Relaxed point defects in InSbTe3 (R3m)

Each is one defect in a periodic cell, named by the atoms that it adds and removes. Nearby atoms may have rearranged, and its site needn't be the most stable one. Unless it was free, the lattice is the bulk crystal's, which may come from another functional.

One Te vacancy (In10Sb10Te29, charge +2), loosely relaxed in r2SCAN+rVV10:
49
Lattice="-10.6914 3.7036 0 -2.1383 6.1727 -10.1391 -2.1383 -8.6418 -10.1391" pbc="T T T"
Te -12.87 -0.165 -18.683
Te -8.518 -0.121 -18.726
Te -10.659 -1.14 -15.757
Te -12.854 2.603 -15.822
Te -4.257 -4.817 -15.689
Te -6.415 -1.145 -15.671
Te -8.528 2.581 -15.743
Sb -10.731 1.369 -14.25
Sb -8.609 -2.421 -14.058
Sb -12.807 5.012 -14.084
Sb -12.837 -2.492 -14.011
Sb -4.266 -2.453 -13.991
Sb -6.379 1.252 -13.989
Te -10.653 3.952 -12.102
Te -4.289 0.144 -11.988
Te -8.686 0.229 -11.984
Te -6.449 3.831 -11.957
Te -12.845 7.506 -11.998
Te -10.724 -3.573 -11.935
Te -6.321 -3.567 -11.862
Te -12.944 0.1 -11.82
In -6.736 -1.15 -10.4
In -12.444 2.517 -10.373
In -4.309 -5.188 -10.294
In -4.252 2.343 -10.067
In -2.146 6.074 -10.085
In -8.596 -5.066 -10.043
In -10.741 -1.384 -9.982
In -10.712 6.045 -10.03
In -6.437 6.03 -10.03
In -8.413 2.288 -9.906
Te -8.506 -2.619 -8.575
Te -2.175 0.962 -8.57
Te -4.272 4.762 -8.567
Te -2.254 -6.293 -8.542
Te -6.306 0.918 -8.508
Te -10.715 1.089 -8.544
Te -8.58 4.762 -8.527
Te -2.227 -3.585 -5.651
Te -8.517 0.14 -5.613
Te -4.192 0.131 -5.598
Te -10.682 3.791 -5.57
Te -6.41 3.831 -5.572
Sb -6.302 -1.153 -3.951
Sb -2.09 -1.278 -3.875
Sb -8.521 2.481 -3.867
Sb -4.262 2.488 -3.884
Te -2.137 1.265 -1.943
Te -6.407 1.374 -1.838

One Sb vacancy (In10Sb9Te30, charge -3), relaxed in r2SCAN+rVV10:
49
Lattice="-10.6914 3.7036 0 -2.1383 6.1727 -10.1391 -2.1383 -8.6418 -10.1391" pbc="T T T"
Te -8.594 -0.131 -18.758
Te -12.784 -0.117 -18.738
Te -10.685 -1.101 -15.727
Te -8.576 2.589 -15.702
Te -6.345 -1.169 -15.574
Te -12.951 2.475 -15.55
Sb -12.908 -2.417 -14.175
Sb -10.795 1.309 -14.06
Sb -8.455 -2.422 -14.03
Sb -6.432 1.204 -14.041
Sb -12.798 4.869 -14.035
Te -6.434 -3.676 -12.031
Te -10.73 -3.598 -11.985
Te -8.545 0.132 -11.985
Te -10.697 3.812 -11.959
Te -6.402 3.845 -11.989
Te -12.815 7.539 -11.997
Te -12.894 0.148 -11.933
Te -4.277 0.169 -11.941
In -8.52 -4.895 -10.195
In -6.447 -1.333 -10.183
In -10.841 -1.24 -10.161
In -4.272 -5.062 -10.123
In -10.659 6.107 -10.124
In -6.417 6.088 -10.13
In -12.75 9.789 -10.135
In -2.158 -1.344 -10.02
In -8.55 2.322 -10.045
In -4.264 2.305 -10.014
Te -4.347 -2.651 -8.579
Te -8.617 -2.48 -8.629
Te -8.543 4.786 -8.597
Te -4.257 4.805 -8.62
Te -2.166 -6.347 -8.545
Te -10.695 1.118 -8.507
Te -6.418 1.066 -8.53
Te -2.1 1.08 -8.522
Te -2.109 -3.672 -5.591
Te -4.272 0.01 -5.599
Te -8.518 0.114 -5.554
Te -2.109 3.747 -5.643
Te -10.631 3.759 -5.612
Te -6.371 3.856 -5.593
Sb -4.135 2.536 -4.005
Sb -2.11 -1.257 -3.93
Sb -6.385 -1.196 -3.84
Sb -8.516 2.496 -3.848
Te -6.422 1.326 -1.882
Te -2.143 1.344 -1.915

One In vacancy (In9Sb10Te30, charge -3), loosely relaxed in r2SCAN+rVV10:
49
Lattice="-10.6914 3.7036 0 -2.1383 6.1727 -10.1391 -2.1383 -8.6418 -10.1391" pbc="T T T"
Te -13.026 -0.231 -18.756
Te -8.67 -0.194 -18.702
Te -10.712 -1.113 -15.751
Te -6.405 -1.076 -15.775
Te -12.804 2.597 -15.785
Te -8.531 2.635 -15.768
Te -4.257 -4.832 -15.722
Sb -4.239 -2.402 -14.08
Sb -10.753 1.295 -14.116
Sb -6.413 1.28 -14.071
Sb -8.533 -2.468 -13.989
Sb -12.787 -2.42 -14.02
Sb -12.813 5.156 -13.96
Te -6.423 -3.547 -12.068
Te -12.844 0.143 -12.061
Te -8.523 0.17 -12.075
Te -12.844 7.533 -12.079
Te -10.664 -3.492 -11.994
Te -4.277 0.199 -12.048
Te -10.717 3.891 -12.038
Te -6.436 3.877 -12.007
In -6.532 -1.346 -10.205
In -12.831 2.334 -10.174
In -8.48 2.321 -10.145
In -4.222 2.372 -10.08
In -10.643 6.043 -10.056
In -8.791 -5.147 -9.984
In -4.238 -5.207 -9.867
In -10.901 -1.542 -9.864
In -6.263 5.965 -9.948
Te -4.33 -2.623 -8.697
Te -10.673 1.053 -8.685
Te -8.559 -2.665 -8.582
Te -6.399 1.027 -8.621
Te -2.133 0.994 -8.597
Te -8.553 4.704 -8.595
Te -4.161 4.734 -8.604
Te -2.212 -6.456 -8.376
Te -2.1 -3.506 -5.655
Te -8.522 0.188 -5.604
Te -4.242 0.166 -5.587
Te -10.674 3.849 -5.572
Te -6.385 3.849 -5.587
Sb -6.383 -1.162 -3.926
Sb -2.06 -1.234 -3.87
Sb -8.498 2.53 -3.851
Sb -4.19 2.488 -3.805
Te -6.435 1.393 -1.867
Te -2.154 1.428 -1.807

One In vacancy (In9Sb10Te30, charge -2, atomic moments summing to 0.6 μB), loosely relaxed in r2SCAN+rVV10:
49
Lattice="-10.6914 3.7036 0 -2.1383 6.1727 -10.1391 -2.1383 -8.6418 -10.1391" pbc="T T T"
Te -13.062 -0.238 -18.667
Te -8.752 -0.232 -18.667
Te -10.782 -1.095 -15.807
Te -6.455 -1.059 -15.775
Te -12.802 2.635 -15.767
Te -8.503 2.658 -15.775
Te -4.256 -4.838 -15.723
Sb -10.742 1.309 -14.11
Sb -6.415 1.288 -14.077
Sb -8.548 -2.453 -14.005
Sb -12.807 -2.43 -14.048
Sb -4.228 -2.377 -14.043
Sb -12.808 5.138 -13.979
Te -6.456 -3.508 -12.103
Te -12.83 0.168 -12.127
Te -8.508 0.177 -12.098
Te -4.24 0.16 -12.127
Te -10.676 3.875 -12.09
Te -10.678 -3.427 -11.95
Te -6.393 3.912 -12.017
Te -12.839 7.576 -11.974
In -6.552 -1.349 -10.21
In -12.823 2.312 -10.221
In -8.463 2.321 -10.157
In -4.108 2.398 -10.173
In -10.676 6.078 -10.126
In -8.861 -5.124 -10.011
In -6.201 5.944 -9.922
In -4.274 -5.279 -9.716
In -10.877 -1.609 -9.735
Te -4.318 -2.636 -8.747
Te -10.661 1.027 -8.725
Te -6.314 1.042 -8.702
Te -2.089 0.957 -8.638
Te -8.571 4.726 -8.642
Te -8.515 -2.691 -8.535
Te -4.303 4.557 -8.353
Te -2.219 -6.519 -8.284
Te -2.093 -3.49 -5.662
Te -8.481 0.214 -5.621
Te -4.214 0.172 -5.599
Te -6.405 3.838 -5.619
Te -10.658 3.853 -5.612
Sb -6.388 -1.168 -3.931
Sb -2.082 -1.196 -3.927
Sb -8.503 2.523 -3.853
Sb -4.188 2.506 -3.817
Te -6.45 1.42 -1.857
Te -2.171 1.482 -1.75

One interstitial Te atom (In10Sb10Te31, charge -2), loosely relaxed in r2SCAN+rVV10:
51
Lattice="-10.6914 3.7036 0 -2.1383 6.1727 -10.1391 -2.1383 -8.6418 -10.1391" pbc="T T T"
Te -12.815 -0.066 -18.594
Te -8.69 -0.279 -18.542
Te -6.442 -1.195 -15.695
Te -4.284 -4.837 -15.611
Te -10.715 -1.178 -15.645
Te -8.72 2.443 -15.642
Te -12.854 2.462 -15.641
Sb -12.685 5.067 -14.203
Sb -6.463 1.282 -14.058
Sb -8.595 -2.524 -13.962
Sb -4.395 -2.489 -13.961
Sb -12.817 -2.473 -13.894
Sb -10.842 1.235 -13.836
Te -4.146 0.564 -12.248
Te -10.685 -3.681 -11.99
Te -6.39 3.831 -12.014
Te -12.726 7.549 -11.969
Te -6.525 -3.772 -11.919
Te -12.916 -0.147 -11.904
Te -8.502 0.115 -11.901
Te -10.672 3.771 -11.929
Te -4.189 -1.644 -10.38
In -8.449 2.409 -10.053
In -8.55 -5.074 -10.046
In -10.889 -1.397 -10.045
In -4.173 2.433 -10.023
In -6.454 6.032 -10.043
In -2.136 6.068 -10.019
In -10.634 6.183 -10.034
In -4.406 -5.18 -9.87
In -6.906 -1.137 -9.727
In -12.241 2.765 -9.733
Te -8.577 4.776 -8.479
Te -4.277 4.835 -8.488
Te -2.189 -6.395 -8.388
Te -8.772 -2.68 -8.368
Te -10.571 0.984 -8.414
Te -6.288 1.273 -8.4
Te -2.059 1.366 -8.319
Te -4.557 -3.049 -7.887
Te -8.329 0.088 -5.765
Te -2.031 -3.681 -5.678
Te -4.177 0.024 -5.588
Te -10.613 3.739 -5.594
Te -6.367 3.803 -5.58
Sb -6.322 -1.192 -3.924
Sb -2.064 -1.243 -3.887
Sb -8.517 2.458 -3.932
Sb -4.287 2.473 -3.751
Te -6.413 1.248 -1.833
Te -2.156 1.257 -1.809

One interstitial Sb atom (In10Sb11Te30, charge +5), relaxed in r2SCAN+rVV10:
51
Lattice="-10.6914 3.7036 0 -2.1383 6.1727 -10.1391 -2.1383 -8.6418 -10.1391" pbc="T T T"
Te -8.713 -0.237 -18.682
Te -12.856 -0.14 -18.623
Te -4.273 -4.771 -15.667
Te -6.577 -1.133 -15.718
Te -10.824 -1.082 -15.592
Te -8.844 2.498 -15.598
Te -12.925 2.591 -15.62
Sb -8.654 -2.438 -14.018
Sb -4.386 -2.424 -13.969
Sb -6.67 1.176 -14.024
Sb -12.783 5.011 -14.005
Sb -12.894 -2.374 -13.927
Sb -11.02 1.23 -13.867
Te -6.471 -3.727 -11.969
Te -13.035 0.092 -11.999
Te -8.583 0.219 -12.048
Te -4.325 0.209 -11.962
Te -6.323 3.907 -12.043
Te -10.792 4.073 -12.048
Te -10.714 -3.486 -11.902
Te -12.839 7.614 -11.921
In -12.794 2.559 -10.363
In -6.667 -1.178 -10.247
In -8.667 -5.052 -10.071
In -8.055 2.473 -10.145
In -4.433 -5.295 -10.021
In -6.384 5.961 -9.973
In -4.154 2.267 -9.887
In -2.228 5.998 -9.909
In -10.715 6.028 -9.838
In -10.796 -1.66 -9.716
Te -4.328 -2.601 -9
Te -10.59 1.077 -8.976
Te -8.435 -2.655 -8.502
Te -8.573 4.709 -8.509
Te -2.332 -6.408 -8.368
Te -2.104 0.939 -8.398
Te -6.355 0.993 -8.448
Te -4.322 4.69 -8.426
Te -11.755 0.661 -6.347
Sb -3.918 -2.761 -6.248
Te -4.178 0.033 -5.624
Te -8.486 0.147 -5.517
Te -6.409 3.816 -5.534
Te -10.535 3.982 -5.537
Sb -1.786 -1.142 -3.909
Sb -6.36 -1.154 -3.82
Sb -8.449 2.502 -3.777
Sb -4.27 2.643 -3.763
Te -2.193 1.198 -1.876
Te -6.391 1.349 -1.899

One interstitial Sb atom (In10Sb11Te30, charge +3), loosely relaxed in r2SCAN+rVV10:
51
Lattice="-10.6914 3.7036 0 -2.1383 6.1727 -10.1391 -2.1383 -8.6418 -10.1391" pbc="T T T"
Te -12.848 -0.157 -18.66
Te -8.602 -0.103 -18.665
Te -8.582 2.547 -15.802
Te -12.823 2.579 -15.776
Te -4.238 -4.82 -15.749
Te -10.699 -1.205 -15.722
Te -6.494 -1.135 -15.677
Sb -10.763 1.223 -14.119
Sb -8.598 -2.476 -13.973
Sb -12.845 -2.439 -14.007
Sb -4.309 -2.436 -14.049
Sb -6.621 1.243 -14.007
Sb -12.692 4.907 -14.021
Te -12.845 0.03 -12.065
Te -4.335 0.162 -12.09
Te -10.619 3.859 -12.079
Te -10.758 -3.609 -11.974
Te -6.391 -3.619 -12.01
Te -8.659 0.093 -12.014
Te -6.452 3.903 -11.916
Te -12.825 7.515 -11.935
In -12.869 2.494 -10.557
In -6.527 -1.223 -10.312
In -4.393 2.411 -10.151
In -4.296 -5.105 -10.053
In -8.38 2.401 -10.11
In -10.419 6.127 -10.137
In -8.617 -5.018 -10.022
In -10.847 -1.436 -10.038
In -2.134 6.062 -10.024
In -6.327 6.033 -9.852
Te -4.303 -2.554 -8.764
Te -10.682 1.149 -8.761
Te -2.071 1.164 -8.801
Te -8.542 -2.53 -8.641
Te -6.382 1.032 -8.565
Te -2.215 -6.335 -8.465
Te -8.545 4.743 -8.484
Te -4.222 4.726 -8.477
Sb -2.162 -1.252 -7.169
Te -8.538 0.101 -5.636
Te -4.258 0.156 -5.532
Te -10.629 3.741 -5.511
Te -6.379 3.765 -5.529
Te -2.165 -3.623 -5.362
Sb -6.435 -1.239 -4.009
Sb -4.164 2.594 -3.867
Sb -8.407 2.409 -3.799
Sb -2.017 -1.235 -3.601
Te -2.14 1.339 -1.811
Te -6.382 1.421 -1.836

One interstitial In atom (In11Sb10Te30, charge +3), loosely relaxed in r2SCAN+rVV10:
51
Lattice="-10.6914 3.7036 0 -2.1383 6.1727 -10.1391 -2.1383 -8.6418 -10.1391" pbc="T T T"
Te -12.93 -0.161 -18.668
Te -8.82 -0.255 -18.532
Te -4.307 -4.771 -15.687
Te -10.825 -1.2 -15.739
Te -6.455 -1.096 -15.71
Te -12.842 2.578 -15.675
Te -8.575 2.648 -15.706
Sb -12.885 -2.458 -14.014
Sb -8.606 -2.438 -14.022
Sb -4.355 -2.382 -14.026
Sb -10.887 1.114 -14.049
Sb -6.363 1.242 -13.962
Sb -12.616 4.913 -13.907
Te -6.541 -3.629 -12.094
Te -12.782 0.189 -12.105
Te -8.539 0.208 -12.079
Te -4.283 0.218 -12.086
Te -10.553 4.006 -12.073
Te -10.745 -3.522 -11.959
Te -6.447 3.855 -11.952
Te -12.862 7.565 -11.995
In -6.717 -1.224 -10.288
In -12.368 2.459 -10.319
In -8.689 -5.052 -10.075
In -4.234 2.346 -10.087
In -2.222 6.04 -10.053
In -10.774 -1.469 -9.959
In -8.315 2.291 -10.003
In -6.442 5.999 -9.984
In -10.63 6.06 -9.96
In -4.409 -5.469 -9.645
Te -4.213 -2.674 -9.43
Te -8.53 -2.651 -8.566
Te -10.597 1.026 -8.638
Te -2.133 0.977 -8.625
Te -6.297 0.967 -8.531
Te -8.59 4.679 -8.497
Te -4.309 4.727 -8.517
Te -2.116 -6.42 -8.364
In -4.219 -2.365 -6.752
Te -4.128 0.241 -5.652
Te -1.982 -3.509 -5.554
Te -8.485 0.152 -5.581
Te -10.689 3.829 -5.56
Te -6.42 3.837 -5.577
Sb -6.271 -1.083 -3.945
Sb -8.519 2.496 -3.871
Sb -2.011 -1.177 -3.793
Sb -4.308 2.738 -3.789
Te -6.436 1.394 -1.826
Te -2.201 1.433 -1.739

One interstitial In atom (In11Sb10Te30, charge +1), loosely relaxed in r2SCAN+rVV10:
51
Lattice="-10.6914 3.7036 0 -2.1383 6.1727 -10.1391 -2.1383 -8.6418 -10.1391" pbc="T T T"
Te -12.85 -0.136 -18.669
Te -8.528 -0.085 -18.699
Te -10.672 -1.196 -15.763
Te -12.822 2.55 -15.763
Te -8.534 2.578 -15.783
Te -4.257 -4.848 -15.748
Te -6.446 -1.148 -15.687
Sb -10.72 1.225 -14.108
Sb -8.596 -2.474 -14.007
Sb -4.31 -2.467 -14.029
Sb -12.827 -2.434 -14.018
Sb -6.543 1.226 -13.99
Sb -12.746 4.868 -13.989
Te -12.82 0.03 -12.068
Te -10.72 -3.601 -11.992
Te -6.413 -3.611 -12.029
Te -8.603 0.042 -11.994
Te -4.324 0.159 -12.037
Te -10.638 3.813 -12.049
Te -12.82 7.525 -11.989
Te -6.43 3.887 -11.943
In -12.841 2.492 -10.437
In -6.499 -1.275 -10.179
In -4.243 -5.045 -10.138
In -10.781 -1.384 -10.063
In -8.478 2.396 -10.138
In -4.401 2.386 -10.108
In -10.511 6.104 -10.111
In -12.812 9.777 -10.075
In -8.579 -5.03 -10.025
In -6.403 6.069 -9.934
Te -4.318 -2.587 -8.689
Te -10.681 1.158 -8.674
Te -2.094 1.242 -8.683
Te -8.578 -2.573 -8.581
Te -2.185 -6.322 -8.53
Te -6.433 1.077 -8.542
Te -8.549 4.764 -8.496
Te -4.243 4.788 -8.55
In -2.208 -1.235 -7.135
Te -8.582 0.076 -5.636
Te -10.594 3.767 -5.566
Te -6.358 3.759 -5.578
Te -4.282 0.142 -5.528
Te -2.15 -3.647 -5.405
Sb -6.439 -1.22 -3.966
Sb -8.476 2.439 -3.881
Sb -4.225 2.585 -3.854
Sb -2.046 -1.248 -3.641
Te -2.113 1.34 -1.873
Te -6.416 1.389 -1.818

One interstitial In atom (In11Sb10Te30, charge +2, atomic moments summing to 0.6 μB), loosely relaxed in r2SCAN+rVV10:
51
Lattice="-10.6914 3.7036 0 -2.1383 6.1727 -10.1391 -2.1383 -8.6418 -10.1391" pbc="T T T"
Te -12.846 -0.163 -18.675
Te -8.553 -0.097 -18.695
Te -10.677 -1.177 -15.753
Te -12.826 2.568 -15.757
Te -8.563 2.573 -15.778
Te -4.248 -4.833 -15.749
Te -6.454 -1.134 -15.692
Sb -10.732 1.23 -14.112
Sb -8.582 -2.468 -14.015
Sb -4.3 -2.456 -14.03
Sb -12.831 -2.436 -14.024
Sb -6.573 1.237 -14.003
Sb -12.727 4.898 -13.995
Te -12.84 0.031 -12.067
Te -10.639 3.847 -12.062
Te -10.733 -3.597 -11.986
Te -6.403 -3.608 -12.014
Te -8.616 0.101 -11.992
Te -4.337 0.162 -12.047
Te -12.828 7.525 -11.979
Te -6.43 3.887 -11.932
In -12.866 2.485 -10.481
In -6.502 -1.262 -10.21
In -4.26 -5.063 -10.101
In -8.444 2.398 -10.123
In -4.401 2.382 -10.1
In -10.479 6.095 -10.113
In -12.802 9.77 -10.064
In -8.587 -5.032 -10.028
In -10.796 -1.419 -10.048
In -6.381 6.06 -9.925
Te -4.312 -2.572 -8.697
Te -10.714 1.151 -8.742
Te -2.095 1.171 -8.715
Te -8.562 -2.57 -8.598
Te -2.197 -6.338 -8.51
Te -6.43 1.061 -8.539
Te -8.544 4.752 -8.5
Te -4.235 4.773 -8.537
In -2.179 -1.274 -7.142
Te -8.557 0.09 -5.616
Te -6.376 3.785 -5.555
Te -4.266 0.133 -5.54
Te -10.625 3.753 -5.542
Te -2.151 -3.631 -5.408
Sb -6.422 -1.217 -3.963
Sb -4.193 2.569 -3.859
Sb -8.462 2.439 -3.842
Sb -2.035 -1.239 -3.634
Te -2.126 1.354 -1.868
Te -6.401 1.393 -1.829

Te in place of one In atom (In9Sb10Te31, charge +1), relaxed in r2SCAN+rVV10:
50
Lattice="-10.6914 3.7036 0 -2.1383 6.1727 -10.1391 -2.1383 -8.6418 -10.1391" pbc="T T T"
Te -8.581 -0.129 -18.707
Te -12.855 -0.15 -18.633
Te -10.722 -1.131 -15.843
Te -6.382 -1.104 -15.771
Te -8.525 2.579 -15.751
Te -4.26 -4.846 -15.704
Te -12.785 2.587 -15.739
Sb -12.805 -2.45 -14.082
Sb -8.495 -2.458 -14.129
Sb -10.668 1.248 -14.081
Sb -6.39 1.249 -14.052
Sb -4.218 -2.431 -14.045
Sb -12.798 4.949 -13.973
Te -6.444 -3.55 -12.051
Te -10.651 -3.589 -12.047
Te -12.85 0.144 -12.017
Te -8.568 0.12 -12.009
Te -4.3 0.131 -11.996
Te -10.688 3.788 -12.019
Te -12.799 7.413 -12.026
Te -6.415 3.833 -11.93
In -8.544 -5.032 -10.097
In -4.293 -5.031 -10.087
In -10.665 -1.333 -10.139
In -6.427 -1.33 -10.097
In -2.156 -1.346 -10.085
In -8.558 2.33 -10.064
In -4.312 2.368 -10.059
In -10.691 6.057 -10.097
Te -12.825 9.842 -10.133
In -6.448 6.067 -10.045
Te -8.573 -2.615 -8.584
Te -4.303 -2.624 -8.587
Te -10.725 1.063 -8.579
Te -2.146 1.09 -8.585
Te -2.123 -6.235 -8.526
Te -6.43 1.076 -8.534
Te -8.58 4.767 -8.541
Te -4.275 4.814 -8.467
Te -2.125 -3.591 -5.565
Te -8.552 0.093 -5.56
Te -4.259 0.109 -5.562
Te -10.702 3.77 -5.582
Te -6.372 3.786 -5.633
Sb -6.427 -1.227 -3.894
Sb -2.169 -1.226 -3.885
Sb -8.594 2.5 -3.85
Sb -4.27 2.511 -3.878
Te -6.445 1.353 -1.812
Te -2.177 1.418 -1.846

In in place of one Te atom (In11Sb10Te29, charge +1), relaxed in r2SCAN+rVV10:
50
Lattice="-10.6914 3.7036 0 -2.1383 6.1727 -10.1391 -2.1383 -8.6418 -10.1391" pbc="T T T"
Te -12.936 -0.244 -18.646
Te -8.633 -0.233 -18.556
Te -10.74 -1.136 -15.76
Te -12.865 2.595 -15.82
Te -4.278 -4.83 -15.701
Te -6.445 -1.101 -15.727
Te -8.543 2.661 -15.743
Sb -4.334 -2.415 -14.053
Sb -10.979 1.168 -14.098
Sb -6.4 1.333 -14.081
Sb -12.746 5.001 -14.11
Sb -12.815 -2.458 -14.015
Sb -8.524 -2.444 -13.985
Te -10.614 4.029 -12.154
Te -4.285 0.149 -12.079
Te -8.626 0.291 -12.128
Te -6.406 -3.549 -12.015
Te -12.977 0.09 -11.99
Te -6.43 3.864 -12.015
Te -12.862 7.539 -12.021
Te -10.714 -3.531 -11.913
In -12.465 2.514 -10.561
In -6.748 -1.159 -10.536
In -4.222 2.322 -10.124
In -2.163 6.037 -10.095
In -6.361 6.08 -10.082
In -8.409 2.267 -10
In -10.644 6.013 -10.028
In -8.614 -5.145 -9.888
In -4.33 -4.86 -9.899
In -10.826 -1.521 -9.852
Te -2.163 0.879 -8.651
Te -10.744 1.063 -8.702
Te -8.442 -2.603 -8.598
Te -6.318 0.883 -8.606
Te -8.523 4.703 -8.581
Te -4.291 4.698 -8.579
Te -2.234 -6.472 -8.405
In -4.413 -2.529 -7.747
Te -2.141 -3.499 -5.687
Te -8.513 0.205 -5.653
Te -4.168 0.162 -5.678
Te -10.66 3.847 -5.586
Te -6.377 3.839 -5.551
Sb -6.266 -1.116 -4.014
Sb -2.084 -1.16 -3.865
Sb -8.504 2.519 -3.882
Sb -4.192 2.513 -3.841
Te -6.42 1.446 -1.803
Te -2.173 1.437 -1.769

In in place of one Te atom (In11Sb10Te29, charge +3), loosely relaxed in r2SCAN+rVV10:
50
Lattice="-10.6914 3.7036 0 -2.1383 6.1727 -10.1391 -2.1383 -8.6418 -10.1391" pbc="T T T"
In -14.691 1.095 -20.187
Te -8.504 -0.187 -18.76
Te -12.718 -0.231 -18.681
Te -4.272 -4.777 -15.779
Te -10.581 -1.042 -15.795
Te -6.385 -1.13 -15.728
Te -12.782 2.524 -15.703
Te -8.517 2.577 -15.693
Sb -12.727 -2.385 -14.147
Sb -4.225 -2.464 -13.997
Sb -8.467 -2.334 -14.02
Sb -6.385 1.23 -14.006
Sb -10.639 1.345 -13.963
Sb -12.83 4.924 -14.032
Te -6.374 3.839 -12.13
Te -12.769 7.539 -12.1
Te -10.738 -3.493 -11.992
Te -6.444 -3.498 -11.952
Te -8.514 0.021 -11.991
Te -12.845 0.16 -11.969
Te -10.65 3.73 -11.994
Te -4.25 0.218 -11.931
In -6.213 6.168 -10.33
In -10.713 6.111 -10.206
In -8.467 -5.071 -10.085
In -4.268 -4.977 -10.086
In -2.21 -1.347 -10.045
In -8.709 2.207 -10.018
In -10.749 -1.434 -9.939
In -6.474 -1.413 -9.906
In -4.324 2.202 -9.836
Te -8.367 4.781 -8.845
Te -4.189 4.82 -8.769
Te -2.244 -6.396 -8.555
Te -8.615 -2.713 -8.48
Te -4.285 -2.618 -8.478
Te -10.792 1.027 -8.514
Te -6.539 1.072 -8.466
Te -2.015 1.088 -8.548
In -7.622 4.536 -6.068
Te -2.153 -3.687 -5.581
Te -8.596 0.11 -5.571
Te -4.27 0.11 -5.595
Te -10.598 3.819 -5.63
Sb -2.246 -1.31 -3.947
Sb -6.4 -1.224 -3.866
Sb -4.16 2.487 -3.921
Sb -8.638 2.36 -3.816
Te -2.192 1.524 -2.074
Te -6.423 1.362 -1.879

In in place of one Te atom (In11Sb10Te29, charge -1), relaxed in r2SCAN+rVV10:
50
Lattice="-10.6914 3.7036 0 -2.1383 6.1727 -10.1391 -2.1383 -8.6418 -10.1391" pbc="T T T"
Te -8.591 -0.164 -18.68
Te -12.899 -0.125 -18.704
Te -8.528 2.542 -15.895
Te -6.406 -1.104 -15.754
Te -4.247 -4.819 -15.74
Te -10.75 -1.137 -15.685
Te -12.812 2.616 -15.721
Sb -4.315 -2.415 -14.066
Sb -10.704 1.247 -14.064
Sb -6.442 1.38 -14.082
Sb -8.549 -2.374 -13.982
Sb -12.815 4.95 -13.951
Sb -12.868 -2.465 -13.921
Te -6.398 -3.615 -12.069
Te -8.508 0.046 -12.1
Te -12.803 0.171 -12.064
Te -10.687 -3.584 -12.036
Te -4.305 0.216 -12.018
Te -10.605 3.955 -12.039
In -6.715 3.955 -11.98
Te -12.893 7.538 -11.951
In -6.425 -1.36 -10.174
In -10.689 -1.33 -10.177
In -8.604 -5.093 -10.08
In -4.313 -5.126 -10.071
In -12.744 2.338 -10.126
In -8.399 2.501 -10.051
In -2.27 6.048 -10.03
In -10.626 6.067 -10.033
In -4.13 2.279 -9.926
In -6.534 5.944 -9.897
Te -4.241 -2.651 -8.687
Te -8.557 -2.627 -8.658
Te -10.573 1.092 -8.681
Te -2.106 -6.302 -8.598
Te -6.342 1 -8.552
Te -2.048 0.997 -8.526
Te -4.297 4.699 -8.438
Te -8.68 4.816 -8.271
Te -4.185 0.107 -5.738
Te -2.105 -3.569 -5.594
Te -8.558 0.153 -5.643
Te -6.384 3.751 -5.587
Te -10.676 3.843 -5.491
Sb -6.364 -1.211 -4.18
Sb -4.269 2.51 -3.958
Sb -2.252 -1.275 -3.88
Sb -8.498 2.504 -3.84
Te -6.419 1.397 -1.872
Te -2.166 1.329 -1.82

In in place of one Te atom (In11Sb10Te29, charge +2, atomic moments summing to 0.6 μB), relaxed in r2SCAN+rVV10:
50
Lattice="-10.6914 3.7036 0 -2.1383 6.1727 -10.1391 -2.1383 -8.6418 -10.1391" pbc="T T T"
Te -12.948 -0.205 -18.646
Te -8.6 -0.203 -18.594
Te -12.881 2.586 -15.788
Te -4.279 -4.827 -15.684
Te -10.733 -1.147 -15.738
Te -6.444 -1.118 -15.713
Te -8.533 2.647 -15.746
Sb -10.951 1.209 -14.109
Sb -6.407 1.313 -14.074
Sb -12.737 5.003 -14.076
Sb -12.837 -2.49 -14.006
Sb -8.568 -2.425 -14.036
Sb -4.33 -2.439 -14.008
Te -10.614 4.039 -12.153
Te -4.288 0.15 -12.054
Te -8.636 0.287 -12.108
Te -6.371 -3.578 -11.951
Te -12.93 0.099 -11.998
Te -6.447 3.856 -12.004
Te -12.865 7.541 -12.023
Te -10.718 -3.537 -11.926
In -6.734 -1.14 -10.518
In -12.459 2.532 -10.541
In -4.226 2.323 -10.101
In -6.386 6.049 -10.065
In -2.177 6.068 -10.108
In -4.364 -4.984 -10.027
In -8.389 2.281 -9.987
In -10.654 6.031 -10.007
In -8.63 -5.131 -9.901
In -10.764 -1.471 -9.922
Te -10.735 1.077 -8.697
Te -8.443 -2.602 -8.601
Te -6.318 0.893 -8.574
Te -2.16 0.898 -8.626
Te -8.543 4.713 -8.554
Te -4.279 4.718 -8.579
Te -2.227 -6.361 -8.476
In -4.375 -2.554 -7.755
Te -2.154 -3.519 -5.683
Te -4.165 0.168 -5.689
Te -8.522 0.194 -5.64
Te -10.665 3.824 -5.585
Te -6.391 3.841 -5.562
Sb -6.265 -1.115 -4.02
Sb -2.085 -1.197 -3.884
Sb -8.513 2.509 -3.873
Sb -4.229 2.521 -3.851
Te -6.418 1.436 -1.797
Te -2.175 1.382 -1.816
